Relaxed structures from a DFT study of interstitial H near the interface of amorphous HfO2 on amorphous InGa3Zn2O8

They can include metastable forms and reference structures, such as a clean host or a free molecule. Learned potentials proposed many of the starting structures, and made any amorphous part.

A periodic cell (Ga30HHf40In10O160Zn20, net moment 1 μB), relaxed in r2SCAN:
261
Lattice="11 0 0 0 11 0 0 0 25.96" pbc="T T T"
O 6.27 8.385 0.003
Ga 0.864 4.833 0.186
O 0.638 1.335 0.391
Ga 1.803 9.361 0.555
O 4.509 5.734 0.737
O 4.284 10.986 0.666
O 0.489 8.088 0.843
O 10.271 5.829 0.944
O 3.435 8.452 0.911
Zn 4.772 1.885 0.991
In 9.745 2.434 1.102
O 7.695 9.959 1.304
Zn 7.286 0.847 1.708
O 1.827 5.514 1.668
O 7.178 5.855 1.701
Zn 7.074 7.968 1.777
In 9.787 9.803 1.818
O 1.049 10.374 1.947
Ga 1.409 1.297 2.14
O 6.222 2.62 2.138
Zn 5.705 4.572 2.073
Ga 4.5 9.773 2.096
O 3.163 2.031 2.187
Ga 0.504 6.776 2.267
O 9.015 7.778 2.338
O 0.593 3.04 2.39
O 9.338 0.852 2.474
Ga 8.889 5.611 2.531
In 3.464 6.767 2.462
O 8.897 3.722 2.558
Zn 2.628 3.846 2.703
O 5.23 8.08 2.853
O 5.772 0.06 2.99
O 1.706 7.854 3.162
O 4.238 4.904 3.377
O 3.346 10.162 3.486
Zn 7.545 2.869 3.624
O 10.586 5.802 3.558
Zn 4.05 1.009 3.713
Ga 1.501 9.665 3.733
Ga 0.161 4.075 3.895
O 10.308 9.639 3.979
O 1.173 0.768 4.071
O 8.171 6.049 4.292
In 10.084 0.797 4.508
In 9.053 7.954 4.49
Ga 6.738 10.659 4.484
O 1.897 4.284 4.568
Ga 5.441 7.888 4.71
O 7.095 8.892 4.698
O 8.019 0.979 4.946
O 3.477 6.911 4.87
O 10.235 2.975 5.043
O 6.595 3.562 5.098
Ga 3.469 5.059 5.166
O 3.681 1.967 5.279
Ga 7.209 5.191 5.554
O 1.625 9.348 5.598
O 5.891 6.442 5.716
O 5.869 0.244 5.999
In 1.897 1.247 6.032
Ga 2.754 8.038 6.115
Zn 5.059 2.903 6.178
O 4.565 8.709 6.342
O 9.74 7.908 6.452
O 10.811 0.34 6.557
Zn 0.015 9.33 6.687
Ga 7.47 1.111 6.78
Ga 10.435 3.4 6.817
O 4.074 4.537 6.841
Ga 4.72 10.392 7.131
O 1.05 2.66 7.329
O 10.527 5.15 7.32
O 7.936 5.196 7.277
O 3.021 0.056 7.441
Zn 5.657 7.249 7.405
O 6.321 2.333 7.574
O 9.094 2.312 7.597
Ga 9.124 6.624 7.617
O 2.021 7.439 7.686
O 8.329 10.76 7.794
Ga 9.954 0.614 8.248
O 7.406 7.65 8.232
Zn 0.93 5.887 8.288
O 5.786 10.403 8.618
In 7.691 3.613 8.685
O 0.361 9.872 8.668
Ga 4.173 4.674 8.782
O 4.545 6.676 8.869
Ga 7.447 9.425 8.85
Ga 2.168 10.397 8.953
Zn 1.711 2.678 9.055
O 3.735 2.868 9.123
Zn 5.473 1.55 9.161
O 10.198 6.945 9.211
Ga 2.855 7.422 9.409
O 3.464 9.214 9.532
O 5.991 4.624 9.579
O 2.375 5.497 9.594
Ga 10.712 8.746 10.049
O 1.876 0.793 10.076
O 9.926 1.014 10.088
O 7.187 2.042 10.092
O 8.915 9.36 10.14
In 6.313 6.644 10.165
O 8.86 4.187 10.454
O 6.404 8.823 10.483
O 1.375 7.9 10.556
Ga 4.865 9.91 10.637
O 4.83 0.728 10.746
Ga 9.554 5.901 10.653
O 1.099 3.252 10.759
Ga 8.311 0.897 11.018
In 3.323 2.035 11.167
O 8.137 6.882 11.187
Zn 0.437 0.421 11.344
Ga 1.851 4.869 11.459
Zn 7.211 3.427 11.563
O 3.568 4.07 11.632
O 10.953 5.442 11.715
Ga 7.919 8.803 11.688
O 5.106 6.719 11.87
O 0.037 9.586 11.864
In 10.267 3.167 11.991
O 7.617 10.662 12.206
Ga 1.258 8.1 12.443
O 4.468 9.432 12.36
O 8.363 2.072 12.5
Ga 4.749 5.09 12.502
O 2.157 6.403 12.782
O 0.11 1.472 12.902
O 2.939 1.096 12.977
O 6.24 4.139 12.971
H 8.408 6.068 13.19
Zn 5.63 8.139 13.167
O 1.375 3.946 13.323
O 7.567 8.268 13.428
O 10.7 7.603 13.47
Zn 3.455 10.318 13.635
O 9.776 4.161 13.827
Zn 10.196 9.493 13.787
Hf 0.181 5.651 13.861
Hf 1.664 2.161 14.042
O 2.212 8.667 14.038
Hf 7.436 0.767 14.07
O 4.286 5.254 14.343
Zn 8.298 6.872 14.622
O 5.794 2.033 14.7
Hf 3.19 6.941 14.693
O 8.854 10.575 14.743
Hf 5.692 4.007 15.033
O 4.947 7.933 14.969
O 0.37 10.492 15.043
O 8.554 2.077 15.29
O 1.613 5.761 15.327
O 6.072 10.61 15.261
O 3.18 2.611 15.506
O 7.339 5.078 15.507
O 3.241 10.681 15.535
O 10.001 5.943 15.614
O 0.619 1.979 15.771
Hf 9.156 4.009 15.812
Hf 10.002 0.747 16.015
Hf 4.625 1.023 16.1
O 7.856 7.781 16.229
Hf 1.615 9.438 16.156
Hf 6.128 8.879 16.456
O 2.732 7.672 16.604
O 10.998 8.084 16.75
O 5.473 3.953 17.032
O 10.97 4.055 16.972
Hf 0.665 6.192 17.071
Hf 1.88 2.962 17.161
O 10.056 10.361 17.498
O 5.966 1.202 17.608
O 5.444 7.179 17.578
O 8.432 4.268 17.687
Hf 9.136 8.462 17.736
O 9.59 1.833 17.809
Hf 6.842 5.646 17.813
O 3.516 1.85 17.889
O 4.917 9.712 17.938
O 7.476 9.674 17.895
O 2.126 10.096 17.914
O 2.169 4.821 17.996
Hf 3.674 8.062 18.456
O 1.074 1.794 18.61
O 8.231 6.828 18.714
Hf 5.301 2.838 18.804
Hf 10.066 3.63 18.876
O 10.739 5.725 18.878
O 1.649 7.498 18.992
Hf 10.076 0.43 19.214
Hf 6.414 10.927 19.215
Hf 2.679 0.487 19.328
O 6.074 4.778 19.421
O 10.126 8.407 19.539
O 3.823 6.429 19.682
O 6.932 2.094 19.79
Hf 1.779 5.609 19.922
O 4.642 0.926 19.994
O 3.253 9.412 20.104
O 8.371 10.798 20.103
O 8.857 4.507 20.245
O 0.756 10.782 20.183
O 0.723 3.893 20.325
O 9.844 2.085 20.434
O 4.191 3.428 20.423
Hf 9.458 6.479 20.447
Hf 0.951 8.764 20.513
O 6.14 9.73 20.919
O 2.369 1.584 21.147
Hf 4.742 5.306 21.183
Hf 7.632 3.242 21.285
O 0.405 6.768 21.261
O 8.06 7.67 21.325
Hf 0.555 2.264 21.511
O 2.654 5.566 21.749
Hf 8.102 9.618 21.795
Hf 4.37 9.034 21.87
O 10.268 9.442 21.93
Hf 4.22 1.995 21.996
O 6.645 4.887 21.978
O 5.288 7.166 22.012
O 2.277 8.421 22.146
O 6.236 2.127 22.5
O 9.133 5.695 22.481
O 4.241 10.952 22.525
O 8.719 2.775 22.93
O 4.248 3.957 22.899
Hf 7.23 6.667 22.949
O 0.487 3.448 23.114
Hf 1.629 6.746 23.073
O 0.424 0.916 23.225
O 7.158 8.712 23.466
O 8.665 10.743 23.478
Hf 10.658 10.135 23.735
Hf 9.676 4.343 23.849
O 3.176 1.703 24.021
O 0.337 8.192 23.974
O 4.259 8.91 24.018
Hf 7.106 2.198 24.405
O 3.096 6.343 24.405
O 0.303 5.774 24.506
O 5.784 5.953 24.465
Hf 3.929 10.852 24.562
O 6.076 0.305 24.696
Hf 1.274 2.154 24.662
O 8.445 6.647 24.74
Hf 4.14 4.467 24.783
O 8.022 3.954 25.012
O 1.919 10.301 24.957
Hf 7.49 9.934 25.133
O 5.426 2.996 25.404
Hf 10.187 7.346 25.393
Hf 4.621 7.443 25.36
O 10.671 3.482 25.521
O 2.326 3.808 25.47
O 9.596 9.413 25.496
Zn 7.211 5.495 25.801
O 8.216 1.306 25.89

A periodic cell (Ga30HHf40In10O160Zn20, net moment 1 μB), relaxed in r2SCAN:
261
Lattice="11 0 0 0 11 0 0 0 25.96" pbc="T T T"
Ga 0.913 4.838 0.203
O 0.676 1.321 0.354
Ga 1.855 9.344 0.545
O 4.307 10.984 0.644
O 4.556 5.734 0.72
O 0.624 7.999 0.785
O 10.312 5.816 0.942
O 3.498 8.456 0.899
Zn 4.8 1.881 0.995
In 9.765 2.443 1.087
O 7.723 9.96 1.322
Zn 7.316 0.852 1.73
O 1.872 5.492 1.689
O 7.208 5.867 1.713
Zn 7.112 7.968 1.794
In 9.812 9.82 1.835
O 1.055 10.348 1.916
Ga 1.425 1.284 2.121
O 6.254 2.612 2.129
Zn 5.752 4.567 2.106
Ga 4.527 9.771 2.09
O 3.18 2.018 2.167
Ga 0.539 6.763 2.272
O 9.082 7.778 2.314
O 0.611 3.028 2.362
O 9.362 0.865 2.462
O 8.909 3.717 2.541
Ga 8.922 5.599 2.533
In 3.496 6.763 2.465
Zn 2.674 3.827 2.71
O 5.255 8.074 2.853
O 5.784 0.05 2.976
O 1.731 7.856 3.153
O 4.271 4.904 3.379
O 3.356 10.159 3.464
Zn 7.591 2.834 3.636
O 10.614 5.786 3.555
Zn 4.069 0.998 3.704
Ga 1.516 9.661 3.73
Ga 0.193 4.058 3.878
O 1.186 0.75 4.044
O 10.329 9.641 3.98
O 8.191 6.051 4.282
In 10.092 0.794 4.506
In 9.08 7.95 4.484
Ga 6.755 10.644 4.47
O 1.924 4.26 4.558
Ga 5.462 7.885 4.714
O 7.119 8.878 4.679
O 8.013 0.99 4.918
O 3.471 6.9 4.877
O 10.246 2.962 5.012
O 6.612 3.555 5.081
Ga 3.485 5.053 5.17
O 3.694 1.974 5.251
Ga 7.217 5.188 5.533
O 1.631 9.331 5.596
O 5.883 6.421 5.704
O 5.875 0.218 5.984
In 1.912 1.248 6.005
Zn 5.069 2.906 6.149
Ga 2.765 8.03 6.127
O 4.583 8.687 6.357
O 9.729 7.912 6.457
O 10.811 0.333 6.551
Zn 0.013 9.327 6.674
Ga 7.438 1.123 6.758
Ga 10.441 3.398 6.786
O 4.078 4.522 6.858
Ga 4.741 10.378 7.13
O 1.069 2.679 7.288
O 7.893 5.206 7.279
O 10.504 5.153 7.26
O 3.037 0.035 7.404
Zn 5.645 7.203 7.412
O 9.074 2.319 7.545
O 6.277 2.325 7.572
Ga 9.088 6.628 7.608
O 2.039 7.442 7.718
O 8.283 10.759 7.774
Ga 9.903 0.63 8.195
Zn 0.922 5.89 8.204
O 7.367 7.649 8.243
In 7.676 3.6 8.644
O 0.382 9.815 8.656
O 5.737 10.432 8.673
Ga 4.193 4.654 8.781
O 4.537 6.63 8.901
Ga 7.415 9.425 8.851
Ga 2.182 10.335 8.886
Zn 1.768 2.621 9
Zn 5.391 1.543 9.198
O 3.753 2.877 9.219
O 10.191 6.892 9.189
Ga 2.831 7.401 9.465
O 2.347 5.479 9.58
O 3.446 9.184 9.596
O 6.003 4.576 9.687
O 1.943 0.768 9.976
O 9.896 1.016 10.028
O 7.153 2.003 10.025
Ga 10.7 8.675 9.99
O 8.913 9.269 10.085
In 6.266 6.633 10.224
O 8.848 4.127 10.441
O 6.377 8.827 10.524
Ga 9.533 5.855 10.622
O 1.321 7.853 10.635
O 1.115 3.16 10.727
Ga 4.832 9.931 10.691
O 4.815 0.765 10.888
Ga 8.284 0.938 10.987
Zn 0.499 0.404 11.145
O 8.114 6.798 11.206
In 3.222 2.021 11.288
Ga 1.788 4.851 11.322
Zn 7.011 3.436 11.435
O 10.956 5.364 11.658
Ga 7.938 8.725 11.654
O 3.414 4.046 11.833
In 10.223 3.131 11.897
O 5.014 6.674 11.92
O 10.976 9.587 11.857
O 7.897 10.607 12.2
O 4.459 9.457 12.431
O 8.11 2.089 12.511
Ga 1.038 8.092 12.527
Ga 4.674 5.06 12.619
O 10.733 1.238 12.711
O 2.5 0.985 12.941
O 2.032 6.35 12.867
O 6.187 4.079 13.006
Zn 9.825 10.509 13.146
Zn 5.618 8.111 13.182
O 0.891 3.649 13.344
H 8.463 4.819 13.362
O 10.502 7.393 13.433
O 7.528 8.225 13.372
O 9.301 4.4 13.613
Zn 3.286 10.311 13.587
Hf 0.243 5.519 13.851
Hf 7.198 0.914 14.069
O 1.993 8.672 14.091
Hf 1.201 1.847 14.229
O 4.299 5.238 14.478
Zn 8.902 7.522 14.522
Hf 3.131 6.957 14.709
O 8.72 10.728 14.715
O 5.404 1.927 14.778
O 4.89 7.933 14.979
Hf 5.724 3.938 15.098
O 0.434 0.074 15.241
O 10.505 2.457 15.292
O 1.653 5.679 15.334
O 6.076 10.535 15.254
O 7.994 2.163 15.413
O 3.127 10.635 15.498
O 2.451 2.557 15.609
O 7.305 5.022 15.615
O 10.133 5.766 15.627
Hf 9.159 3.964 15.861
Hf 9.665 0.847 16.093
O 7.995 7.832 16.174
Hf 1.443 9.546 16.174
Hf 4.667 0.663 16.278
Hf 6.182 8.783 16.387
O 2.621 7.699 16.589
O 10.938 8.071 16.69
O 0.111 3.988 17.135
O 5.382 3.95 17.073
Hf 0.719 6.2 17.065
Hf 1.967 3.089 17.408
O 10.111 10.367 17.494
O 5.488 7.219 17.586
O 4.819 9.811 17.609
O 6.081 1.187 17.667
O 8.502 4.286 17.713
Hf 6.872 5.629 17.771
Hf 9.131 8.485 17.789
O 3.587 1.823 17.915
O 9.485 1.843 17.897
O 7.447 9.657 17.938
O 2.15 10.043 17.922
O 2.308 4.995 18.018
Hf 3.652 8.133 18.395
O 1.06 1.655 18.539
O 8.248 6.828 18.698
Hf 5.37 2.826 18.82
Hf 10.099 3.628 18.922
O 10.785 5.762 18.891
O 1.675 7.566 19.024
Hf 10.226 0.438 19.213
Hf 6.584 0.016 19.307
Hf 2.767 0.44 19.355
O 6.132 4.775 19.409
O 10.151 8.425 19.57
O 3.867 6.517 19.698
O 7.03 2.109 19.832
Hf 1.828 5.681 19.94
O 4.743 0.932 20.007
O 3.426 9.454 20.052
O 8.505 10.819 20.131
O 0.868 3.861 20.207
O 0.868 10.761 20.223
O 8.905 4.513 20.266
O 4.251 3.441 20.421
Hf 9.49 6.482 20.447
O 9.961 2.083 20.466
Hf 0.954 8.764 20.569
O 6.251 9.775 20.961
O 2.443 1.602 21.1
Hf 4.787 5.339 21.16
Hf 7.674 3.278 21.338
O 0.436 6.762 21.288
O 8.117 7.688 21.328
Hf 0.644 2.308 21.532
O 2.706 5.577 21.753
Hf 8.206 9.628 21.832
Hf 4.454 9.041 21.859
Hf 4.274 2.015 22.011
O 6.676 4.909 21.98
O 5.366 7.184 22.016
O 10.354 9.454 21.963
O 2.355 8.419 22.109
O 6.283 2.136 22.509
O 9.168 5.688 22.453
O 4.276 10.959 22.51
O 4.296 3.975 22.896
O 8.75 2.818 22.973
Hf 7.293 6.676 22.955
O 0.519 3.501 23.103
Hf 1.691 6.753 23.093
O 0.499 0.94 23.208
O 7.294 8.702 23.503
O 8.758 10.759 23.506
Hf 10.755 10.156 23.78
Hf 9.686 4.404 23.908
O 3.212 1.71 24.002
O 0.386 8.192 23.965
O 4.333 8.915 24.005
Hf 7.144 2.189 24.425
O 3.164 6.361 24.398
O 0.366 5.782 24.512
O 5.853 5.957 24.463
Hf 3.963 10.851 24.548
O 6.111 0.294 24.672
Hf 1.314 2.191 24.658
O 8.551 6.507 24.72
Hf 4.196 4.48 24.79
O 1.946 10.271 24.927
O 8.076 3.905 25.104
Hf 7.555 9.969 25.162
O 5.46 2.986 25.393
Hf 10.244 7.35 25.404
Hf 4.692 7.453 25.367
O 10.724 3.486 25.518
O 2.378 3.825 25.462
O 9.668 9.404 25.523
Zn 7.241 5.472 25.823
O 8.248 1.243 25.875
O 6.353 8.377 25.95

A periodic cell (Ga30HHf40In10O160Zn20, charge +1), relaxed in r2SCAN:
261
Lattice="11 0 0 0 11 0 0 0 25.96" pbc="T T T"
O 6.298 8.373 -0.002
Ga 0.864 4.837 0.199
O 0.623 1.322 0.381
Ga 1.808 9.344 0.551
O 4.514 5.728 0.73
O 4.286 10.978 0.667
O 0.543 8.031 0.82
O 3.448 8.446 0.91
Zn 4.759 1.881 0.988
O 10.264 5.82 0.961
In 9.728 2.422 1.09
O 7.679 9.954 1.327
Zn 7.267 0.84 1.722
O 1.825 5.494 1.69
O 7.178 5.849 1.706
Zn 7.078 7.956 1.778
In 9.772 9.81 1.829
O 1.025 10.351 1.938
Ga 1.392 1.28 2.132
O 6.212 2.604 2.14
Zn 5.705 4.562 2.071
Ga 4.496 9.76 2.095
O 3.148 2.01 2.184
Ga 0.499 6.762 2.28
O 9.032 7.777 2.327
O 0.582 3.018 2.393
In 3.458 6.755 2.449
O 9.325 0.851 2.481
Ga 8.894 5.588 2.519
O 8.891 3.704 2.556
Zn 2.617 3.826 2.698
O 5.227 8.062 2.848
O 5.758 0.044 3.008
O 1.697 7.841 3.175
O 4.233 4.883 3.369
O 3.332 10.142 3.478
Zn 7.542 2.851 3.617
O 10.582 5.781 3.571
Zn 4.033 0.99 3.703
Ga 1.49 9.652 3.73
Ga 0.155 4.052 3.896
O 10.3 9.624 3.995
O 1.163 0.741 4.073
O 8.164 6.035 4.277
In 10.074 0.778 4.509
In 9.049 7.934 4.48
Ga 6.727 10.628 4.493
O 1.891 4.248 4.577
Ga 5.437 7.86 4.696
O 7.089 8.861 4.702
O 3.47 6.886 4.864
O 8.014 0.935 4.965
O 10.219 2.948 5.04
O 6.596 3.528 5.1
Ga 3.464 5.034 5.15
O 3.681 1.91 5.295
Ga 7.203 5.166 5.529
O 1.622 9.339 5.605
O 5.883 6.411 5.702
O 5.878 0.19 6.031
In 1.894 1.197 6.037
Ga 2.744 8.018 6.097
Zn 5.057 2.869 6.159
O 4.554 8.679 6.337
O 9.717 7.878 6.457
O 10.801 0.3 6.571
Zn 0.005 9.293 6.679
Ga 7.467 1.063 6.792
Ga 10.422 3.342 6.814
O 4.068 4.504 6.827
Ga 4.713 10.352 7.148
O 1.042 2.623 7.328
O 10.522 5.095 7.324
O 7.939 5.159 7.251
Zn 5.639 7.229 7.376
O 3.017 0.018 7.465
O 6.304 2.287 7.574
O 9.077 2.254 7.595
Ga 9.134 6.565 7.594
O 2.003 7.41 7.673
O 8.311 10.706 7.832
Zn 0.979 5.815 8.203
Ga 9.946 0.558 8.254
O 7.375 7.58 8.278
In 7.676 3.581 8.65
Ga 4.165 4.649 8.75
O 0.341 9.821 8.684
O 5.758 10.293 8.654
O 4.509 6.66 8.835
Ga 7.44 9.365 8.856
Ga 2.149 10.367 8.965
Zn 1.687 2.648 9.058
O 3.713 2.86 9.135
Zn 5.414 1.585 9.161
O 10.161 6.901 9.207
Ga 2.824 7.39 9.403
O 5.986 4.616 9.545
O 2.369 5.46 9.58
O 3.418 9.175 9.591
O 1.839 0.773 10.065
O 9.887 0.937 10.094
O 7.125 2.078 10.108
In 6.25 6.641 10.117
Ga 10.716 8.693 10.069
O 8.91 9.23 10.188
O 8.959 4.057 10.373
O 6.433 8.784 10.53
Ga 9.652 5.749 10.562
O 1.344 7.827 10.572
Ga 4.865 9.892 10.617
O 4.778 0.707 10.706
O 1.117 3.21 10.787
Ga 8.29 0.998 11.023
In 3.281 2.009 11.182
O 8.095 6.509 11.19
Zn 0.417 0.412 11.344
Ga 1.861 4.847 11.443
Zn 7.239 3.51 11.533
O 3.556 4.038 11.673
O 10.997 5.426 11.717
Ga 7.886 9.015 11.733
O 5.062 6.704 11.834
O 0.061 9.569 11.877
In 10.292 3.169 12.069
H 7.949 6.766 12.149
O 7.577 10.758 12.224
O 4.591 9.46 12.383
O 8.354 2.137 12.512
Ga 4.735 5.08 12.508
Ga 1.258 8.075 12.454
O 2.16 6.376 12.807
O 0.069 1.43 12.921
O 2.913 1.043 12.978
O 6.291 4.226 12.952
O 7.654 7.915 13.189
Zn 5.645 8.065 13.157
O 1.331 3.886 13.363
O 10.673 7.59 13.485
Zn 3.516 10.295 13.643
O 9.711 4.292 13.801
Zn 10.287 9.555 13.793
Hf 0.241 5.648 13.879
O 2.229 8.664 14.022
Hf 7.433 0.848 14.106
Hf 1.644 2.095 14.073
O 4.32 5.274 14.357
O 5.793 2.105 14.707
Zn 8.498 6.939 14.711
Hf 3.219 6.961 14.718
O 8.875 10.615 14.697
Hf 5.788 4.09 15.027
O 4.987 7.962 14.959
O 0.418 10.56 15.058
O 8.553 2.127 15.301
O 6.102 10.664 15.268
O 1.653 5.775 15.359
O 3.127 2.582 15.514
O 7.416 5.181 15.469
O 3.292 10.678 15.54
O 10.049 5.987 15.624
O 0.556 2.043 15.783
Hf 9.199 4.046 15.83
Hf 9.992 0.774 16.03
Hf 4.619 1.082 16.107
O 7.901 7.959 16.18
Hf 1.643 9.473 16.178
Hf 6.133 8.938 16.483
O 2.762 7.709 16.613
O 0.023 8.134 16.752
O 5.516 3.989 17.015
O 10.986 4.111 16.987
Hf 0.707 6.25 17.106
Hf 1.869 3.002 17.171
O 10.062 10.403 17.51
O 5.953 1.228 17.617
O 5.472 7.208 17.569
O 8.433 4.3 17.666
O 9.583 1.872 17.817
Hf 6.842 5.668 17.847
Hf 9.145 8.519 17.753
O 3.518 1.902 17.902
O 7.475 9.716 17.935
O 2.126 10.156 17.916
O 2.191 4.85 18.015
O 4.923 9.731 17.979
Hf 3.693 8.08 18.482
O 1.066 1.833 18.613
O 8.246 6.867 18.684
Hf 5.301 2.869 18.812
Hf 10.07 3.666 18.888
O 10.747 5.758 18.882
O 1.659 7.518 18.982
Hf 10.077 0.473 19.232
Hf 2.675 0.532 19.347
Hf 6.416 10.963 19.252
O 6.065 4.807 19.431
O 10.141 8.437 19.549
O 3.839 6.463 19.706
O 6.93 2.118 19.795
Hf 1.787 5.632 19.942
O 4.636 0.955 20.008
O 3.239 9.435 20.112
O 8.382 10.832 20.13
O 8.831 4.541 20.215
O 0.758 10.814 20.186
O 0.714 3.927 20.332
O 4.196 3.453 20.433
Hf 9.47 6.504 20.446
O 9.834 2.128 20.451
Hf 0.963 8.794 20.528
O 6.15 9.761 20.95
O 2.36 1.631 21.155
Hf 4.746 5.322 21.212
Hf 7.652 3.254 21.299
O 0.418 6.793 21.261
O 8.065 7.688 21.316
Hf 0.545 2.306 21.539
O 2.658 5.582 21.764
Hf 8.122 9.633 21.813
Hf 4.369 9.05 21.88
O 10.286 9.467 21.942
Hf 4.218 2.016 22.009
O 6.653 4.893 21.984
O 5.306 7.185 22.025
O 2.281 8.437 22.162
O 9.15 5.694 22.445
O 6.241 2.138 22.498
O 4.219 10.967 22.525
O 4.253 3.972 22.909
Hf 7.251 6.672 22.942
O 8.718 2.808 22.956
O 0.476 3.483 23.135
Hf 1.628 6.758 23.09
O 0.429 0.935 23.229
O 7.228 8.698 23.497
O 8.681 10.76 23.497
Hf 10.672 10.15 23.755
Hf 9.649 4.393 23.894
O 3.17 1.717 24.032
O 0.317 8.194 23.973
O 4.282 8.923 24.018
Hf 7.105 2.189 24.409
O 3.105 6.356 24.408
O 0.314 5.785 24.527
O 5.799 5.955 24.463
Hf 3.921 10.863 24.563
O 6.066 0.302 24.683
Hf 1.265 2.176 24.668
O 8.497 6.524 24.715
Hf 4.14 4.472 24.8
O 1.915 10.286 24.953
O 8.027 3.91 25.078
Hf 7.497 9.956 25.154
O 5.421 2.992 25.407
Hf 4.639 7.449 25.353
Hf 10.187 7.352 25.408
O 10.671 3.488 25.533
O 2.329 3.816 25.486
O 9.602 9.406 25.523
Zn 7.196 5.472 25.807
O 8.202 1.258 25.89
